Relaxed point defects in CTi2N4Mg2Hf (R-3m)

Each is one defect in a periodic cell, named by the atoms that it adds and removes. Nearby atoms may have rearranged, and its site needn't be the most stable one. Unless it was free, the lattice is the bulk crystal's, which may come from another functional.

Cu in place of one Mg atom (C9CuHf9Mg17N36Ti18), relaxed in r2SCAN:
90
Lattice="4.64 8.0367 0 -9.28 0 0 -15.4666 -7.1437 12.6066" pbc="T T T"
C -9.28 0 0.019
C -4.64 2.679 0.01
Ti -7.742 0.888 1.292
Ti -4.641 0.892 1.277
Ti -1.538 0.888 1.294
Ti -6.189 3.573 1.274
Ti -3.093 3.573 1.277
Ti 0 3.574 1.276
Ti -1.545 6.25 1.277
Ti 1.545 6.249 1.276
Ti -4.64 6.26 1.292
N -10.859 -0.911 2.354
N -7.701 -0.912 2.354
N -4.64 -0.892 2.375
N -9.281 1.823 2.354
N -6.192 1.782 2.384
N -3.088 1.783 2.384
N -7.733 4.465 2.374
N -4.639 4.471 2.384
N -1.548 4.465 2.375
Cu -9.279 -0.001 3.527
Mg -12.365 0.005 3.733
Mg -6.195 0.005 3.733
Mg -10.827 2.669 3.733
Mg -7.733 2.669 3.732
Mg -4.64 2.679 3.739
Mg -9.28 5.358 3.729
Mg -6.177 5.363 3.732
Mg -3.102 5.362 3.733
N -12.372 -1.785 5.056
N -9.28 -1.827 5.09
N -6.188 -1.785 5.057
N -10.862 0.914 5.089
N -7.697 0.913 5.09
N -4.64 0.893 5.072
N -9.28 3.57 5.056
N -6.186 3.571 5.072
N -3.094 3.572 5.072
Hf -15.47 -3.574 6.31
Hf -12.37 -3.574 6.31
Hf -9.28 -3.574 6.32
Hf -13.92 -0.889 6.31
Hf -10.816 -0.887 6.263
Hf -7.743 -0.887 6.263
Hf -12.375 1.787 6.319
Hf -9.28 1.774 6.263
Hf -6.185 1.787 6.32
N -17.008 -2.677 7.548
N -13.92 -2.679 7.541
N -10.832 -2.677 7.546
N -15.465 -0.006 7.548
N -12.374 -0.006 7.548
N -9.28 0 7.526
N -10.822 2.682 7.548
N -7.738 2.683 7.546
N -13.919 2.678 7.568
Mg -17.012 -4.462 8.888
Mg -13.918 -4.471 8.875
Mg -10.83 -4.463 8.891
Mg -15.472 -1.783 8.878
Mg -12.367 -1.784 8.875
Mg -9.28 -1.783 8.871
Mg -13.921 0.89 8.888
Mg -10.823 0.891 8.871
Mg -7.736 0.892 8.871
N -18.563 -3.572 10.231
N -15.466 -3.575 10.234
N -12.372 -3.573 10.23
N -17.019 -0.89 10.231
N -13.916 -0.892 10.234
N -10.825 -0.89 10.236
N -15.468 1.788 10.231
N -12.37 1.784 10.241
N -9.282 1.783 10.236
Ti -21.657 -5.361 11.339
Ti -18.556 -5.36 11.344
Ti -15.467 -5.355 11.335
Ti -20.105 -2.674 11.339
Ti -17.019 -2.681 11.338
Ti -13.915 -2.682 11.332
Ti -18.556 -0.002 11.333
Ti -15.468 0.006 11.338
Ti -12.375 -0.001 11.335
C -21.649 -7.143 12.604
C -18.565 -7.143 12.604
C -17.017 -4.461 12.604
C -13.916 -4.462 12.604
C -18.559 -1.79 12.604
C -15.468 -1.785 12.6
C -12.374 -1.791 12.604

Cu in place of one Hf atom (C9CuHf8Mg18N36Ti18, net moment 2 μB), relaxed in r2SCAN:
90
Lattice="4.64 8.0367 0 -9.28 0 0 -15.4666 -7.1437 12.6066" pbc="T T T"
C -9.28 0 0.002
C -6.187 0 0
C -3.093 0.001 0.002
C -4.64 2.679 0
C -1.547 2.679 0.002
C -3.093 5.358 0
Ti -7.732 0.892 1.275
Ti -4.644 0.892 1.286
Ti -1.543 0.891 1.288
Ti -6.185 3.571 1.265
Ti -3.094 3.576 1.286
Ti -0.001 3.571 1.273
Ti -4.639 6.25 1.275
Ti -1.548 6.251 1.276
Ti 1.547 6.252 1.273
N -10.827 -0.894 2.368
N -7.733 -0.893 2.365
N -4.64 -0.894 2.367
N -9.28 1.787 2.368
N -6.187 1.786 2.367
N -3.094 1.786 2.378
N -7.734 4.465 2.367
N -4.64 4.465 2.367
N -1.546 4.465 2.367
Mg -12.374 -0.005 3.749
Mg -10.823 2.682 3.749
Mg -7.733 2.685 3.727
Mg -4.645 2.682 3.748
Mg -9.275 5.355 3.728
Mg -6.192 5.354 3.727
Mg -9.251 -0.017 3.765
Mg -6.216 -0.017 3.765
Mg -3.093 5.391 3.765
N -9.285 -1.789 5.035
N -6.181 -1.789 5.035
N -7.733 0.899 5.035
N -12.373 -1.784 5.059
N -10.824 0.891 5.066
N -4.643 0.891 5.066
N -9.282 3.571 5.059
N -6.185 3.571 5.058
N -3.093 3.575 5.066
Hf -15.491 -3.529 6.304
Hf -9.255 -3.529 6.303
Hf -13.969 -0.893 6.304
Hf -10.777 -0.893 6.303
Cu -7.733 -0.893 6.303
Hf -9.255 1.743 6.303
Hf -6.211 1.743 6.303
Hf -12.373 1.786 6.323
Hf -7.733 4.465 6.284
N -13.923 -2.677 7.541
N -10.824 -2.677 7.541
N -12.373 -0.002 7.548
N -13.922 2.68 7.549
N -10.825 2.68 7.548
N -7.733 2.676 7.541
N -17.013 -2.685 7.572
N -15.461 0.003 7.572
N -9.286 0.003 7.572
Mg -15.496 -1.769 8.842
Mg -9.251 -1.769 8.842
Mg -7.733 0.859 8.842
Mg -17.014 -4.471 8.88
Mg -13.924 -4.467 8.857
Mg -10.822 -4.468 8.858
Mg -12.373 -1.781 8.857
Mg -13.915 0.897 8.88
Mg -10.832 0.896 8.878
N -18.56 -3.572 10.24
N -15.467 -3.573 10.239
N -12.373 -3.572 10.229
N -17.014 -0.893 10.242
N -13.919 -0.892 10.239
N -10.827 -0.892 10.239
N -15.467 1.786 10.24
N -12.372 1.785 10.24
N -9.281 1.786 10.239
Ti -21.652 -5.362 11.32
Ti -18.562 -5.357 11.342
Ti -15.466 -5.357 11.334
Ti -20.103 -2.678 11.32
Ti -17.014 -2.678 11.332
Ti -13.923 -2.677 11.319
Ti -18.559 -0.001 11.331
Ti -15.468 0.001 11.332
Ti -12.373 -0.001 11.334
C -13.919 -4.465 12.605
C -15.467 -1.786 12.605
C -12.373 -1.787 12.605

Cu in place of one Ti atom (C9CuHf9Mg18N36Ti17, net moment 1.8 μB), relaxed in r2SCAN:
90
Lattice="4.64 8.0367 0 -9.28 0 0 -15.4666 -7.1437 12.6066" pbc="T T T"
C -6.162 0.014 0.02
C -3.09 0.011 0.008
C -0.02 0.015 0.02
C -4.629 2.676 0.009
C -1.552 2.676 0.008
C -3.09 5.333 0.02
C -0.004 5.363 -0.001
Ti -7.731 0.888 1.258
Ti -4.637 0.895 1.266
Ti -1.544 0.895 1.266
Ti -6.177 3.569 1.272
Ti -3.09 3.572 1.267
Ti -0.003 3.57 1.271
Ti -4.631 6.256 1.258
Ti -1.55 6.256 1.258
Ti 1.55 6.261 1.271
N -10.83 -0.894 2.383
N -7.731 -0.891 2.365
N -4.631 -0.894 2.382
N -9.278 1.794 2.383
N -6.183 1.794 2.383
N -3.09 1.787 2.381
N -7.73 4.466 2.375
N -4.643 4.463 2.383
N -1.539 4.462 2.383
Mg -12.37 0 3.724
Mg -9.28 0.003 3.721
Mg -6.181 0.005 3.718
Mg -10.822 2.681 3.724
Mg -7.73 2.68 3.718
Mg -4.64 2.682 3.727
Mg -9.276 5.359 3.715
Mg -6.183 5.359 3.718
Mg -3.092 5.356 3.718
N -12.37 -1.784 5.065
N -9.277 -1.783 5.066
N -6.185 -1.784 5.06
N -10.823 0.894 5.069
N -7.732 0.893 5.066
N -4.637 0.896 5.065
N -9.277 3.573 5.065
N -6.183 3.573 5.067
N -3.092 3.572 5.065
Hf -9.277 -3.568 6.311
Hf -13.917 -0.89 6.297
Hf -10.824 -0.892 6.309
Hf -7.73 -0.892 6.307
Hf -12.369 1.786 6.311
Hf -9.277 1.788 6.309
Hf -6.186 1.786 6.311
Hf -10.825 4.466 6.297
Hf -7.729 4.465 6.296
N -17.008 -2.678 7.538
N -13.918 -2.677 7.54
N -10.826 -2.678 7.539
N -15.462 0 7.538
N -12.373 0 7.538
N -13.917 2.68 7.547
N -10.824 2.683 7.538
N -7.731 2.683 7.539
N -9.277 0.001 7.554
Mg -17.01 -4.463 8.887
Mg -13.917 -4.452 8.873
Mg -10.825 -4.463 8.888
Mg -15.455 -1.79 8.872
Mg -12.38 -1.79 8.872
Mg -9.277 -1.754 8.921
Mg -13.917 0.894 8.888
Mg -10.797 0.88 8.921
Mg -7.757 0.879 8.921
N -18.557 -3.562 10.229
N -15.457 -3.567 10.233
N -12.377 -3.567 10.233
N -16.946 -0.929 10.207
N -13.917 -0.899 10.233
N -10.888 -0.929 10.207
N -15.471 1.783 10.229
N -12.364 1.783 10.228
N -9.277 1.862 10.207
Ti -21.675 -5.372 11.313
Ti -18.558 -5.357 11.35
Ti -15.44 -5.372 11.313
Ti -13.917 -2.678 11.326
Ti -20.102 -2.648 11.313
Ti -17.012 -2.649 11.313
Ti -15.49 -0.012 11.312
Ti -12.345 -0.012 11.313
Cu -18.557 0.002 11.477
C -23.197 -4.471 12.605
C -21.644 -1.78 12.605

Cu in place of one C atom (C8CuHf9Mg18N36Ti18), relaxed in r2SCAN:
90
Lattice="4.64 8.0367 0 -9.28 0 0 -15.4666 -7.1437 12.6066" pbc="T T T"
C -6.183 0 0
C -3.097 0 0
Cu 0 0 0
C -4.64 2.679 -0.001
C -1.548 2.682 0
C 1.548 2.682 0
C -3.092 5.355 0
C 0 5.358 0.001
C 3.092 5.355 0
Ti -4.64 0.868 1.224
Ti -6.207 3.584 1.224
Ti -3.072 3.584 1.224
Ti 0 3.58 1.263
Ti -1.54 6.247 1.263
Ti 1.54 6.247 1.263
Ti -7.585 0.978 1.408
Ti -1.694 0.978 1.409
Ti -4.639 6.08 1.408
N -10.811 -0.884 2.386
N -7.749 -0.884 2.385
N -4.64 -0.896 2.4
N -9.28 1.767 2.386
N -6.185 1.787 2.42
N -3.095 1.787 2.42
N -7.737 4.467 2.4
N -4.64 4.463 2.42
N -1.544 4.467 2.4
Mg -12.393 -0.025 3.746
Mg -9.28 0 3.711
Mg -6.167 -0.027 3.745
Mg -10.815 2.708 3.746
Mg -7.748 2.707 3.742
Mg -4.638 2.678 3.726
Mg -9.281 5.359 3.712
Mg -6.219 5.356 3.742
Mg -3.06 5.354 3.745
N -12.375 -1.787 5.07
N -9.279 -1.788 5.069
N -6.185 -1.787 5.072
N -10.828 0.894 5.069
N -7.732 0.893 5.069
N -4.64 0.89 5.064
N -9.28 3.574 5.07
N -6.189 3.573 5.063
N -3.091 3.574 5.064
Hf -15.466 -3.573 6.314
Hf -12.373 -3.572 6.303
Hf -13.919 -0.893 6.314
Hf -10.824 -0.889 6.303
Hf -7.737 -0.891 6.301
Hf -12.37 1.784 6.305
Hf -9.282 1.782 6.303
Hf -6.188 1.786 6.293
Hf -4.641 4.466 6.293
N -17.015 -2.681 7.542
N -13.918 -2.68 7.544
N -10.826 -2.681 7.537
N -15.466 0.003 7.542
N -12.375 0 7.538
N -9.278 -0.001 7.538
N -13.921 2.68 7.535
N -10.827 2.681 7.538
N -7.731 2.68 7.537
Mg -17.046 -4.461 8.862
Mg -13.888 -4.463 8.865
Mg -10.825 -4.466 8.894
Mg -15.469 -1.785 8.881
Mg -12.359 -1.815 8.865
Mg -9.292 -1.815 8.861
Mg -13.94 0.92 8.862
Mg -10.827 0.893 8.896
Mg -7.714 0.918 8.861
N -18.563 -3.574 10.206
N -15.467 -3.57 10.187
N -12.37 -3.574 10.206
N -17.012 -0.894 10.187
N -13.922 -0.894 10.187
N -10.827 -0.875 10.221
N -15.466 1.789 10.206
N -12.357 1.777 10.221
N -9.296 1.777 10.221
Ti -15.467 -5.187 11.198
Ti -18.413 -0.085 11.198
Ti -12.521 -0.085 11.198
Ti -21.647 -5.354 11.343
Ti -18.567 -5.354 11.343
Ti -20.107 -2.687 11.343
Ti -17.035 -2.691 11.382
Ti -13.9 -2.691 11.383
Ti -15.467 0.025 11.382

Cu in place of one N atom (C9CuHf9Mg18N35Ti18), relaxed in r2SCAN:
90
Lattice="4.64 8.0367 0 -9.28 0 0 -15.4666 -7.1437 12.6066" pbc="T T T"
C -9.273 -0.001 0.013
C -6.188 -0.001 0.012
C -3.09 5.364 0.012
Ti -4.631 0.898 1.232
Ti -1.55 0.898 1.232
Ti -7.731 1.103 1.155
Ti -3.091 3.566 1.232
Ti -4.817 6.148 1.156
Ti -1.364 6.148 1.155
Ti -6.177 3.569 1.279
Ti -0.004 3.57 1.28
Ti 1.55 6.26 1.28
N -10.834 -0.91 2.383
N -4.627 -0.91 2.383
N -9.266 1.806 2.383
N -6.195 1.805 2.383
N -3.09 1.788 2.394
N -7.731 4.466 2.396
N -4.659 4.467 2.383
N -1.523 4.467 2.383
Cu -7.73 -0.891 2.459
Mg -12.371 0.007 3.718
Mg -10.828 2.678 3.718
Mg -7.73 2.681 3.723
Mg -4.633 2.678 3.718
Mg -9.277 5.359 3.724
Mg -6.185 5.359 3.723
Mg -9.441 0.096 3.811
Mg -6.02 0.096 3.812
Mg -3.09 5.17 3.812
N -12.371 -1.78 5.077
N -9.284 -1.789 5.068
N -6.177 -1.788 5.067
N -10.841 0.904 5.085
N -7.73 0.902 5.068
N -4.62 0.905 5.085
N -9.281 3.572 5.077
N -6.179 3.571 5.078
N -3.091 3.553 5.085
Hf -15.456 -3.572 6.333
Hf -9.285 -3.57 6.333
Hf -13.912 -0.897 6.333
Hf -10.829 -0.897 6.333
Hf -7.73 -0.892 6.281
Hf -12.369 1.787 6.33
Hf -9.275 1.795 6.333
Hf -6.188 1.794 6.333
Hf -7.731 4.466 6.291
N -17.01 -2.675 7.541
N -13.916 -2.678 7.549
N -10.826 -2.679 7.546
N -15.465 0 7.541
N -9.275 0 7.539
N -7.73 2.683 7.546
N -12.371 -0.001 7.551
N -13.919 2.682 7.559
N -10.822 2.682 7.551
Mg -17.014 -4.463 8.895
Mg -13.913 -4.468 8.896
Mg -10.825 -4.463 8.893
Mg -15.476 -1.778 8.89
Mg -12.364 -1.786 8.896
Mg -9.271 -1.766 8.899
Mg -13.919 0.897 8.895
Mg -10.808 0.886 8.907
Mg -7.744 0.88 8.899
N -18.557 -3.555 10.211
N -15.464 -3.57 10.215
N -12.371 -3.57 10.214
N -17.003 -0.896 10.206
N -13.918 -0.892 10.215
N -10.83 -0.896 10.207
N -15.477 1.78 10.211
N -12.358 1.78 10.211
N -9.276 1.795 10.207
Ti -21.632 -5.363 11.309
Ti -15.483 -5.36 11.309
Ti -20.089 -2.691 11.308
Ti -17.024 -2.691 11.309
Ti -13.918 -2.677 11.31
Ti -15.459 0.02 11.309
Ti -12.377 0.02 11.309
Ti -18.558 -5.356 11.367
Ti -18.557 0.001 11.389
C -18.557 -7.13 12.595
C -20.093 -4.469 12.594
C -17.021 -4.469 12.594
C -13.917 -4.439 12.59
C -15.443 -1.796 12.59
C -12.391 -1.796 12.59
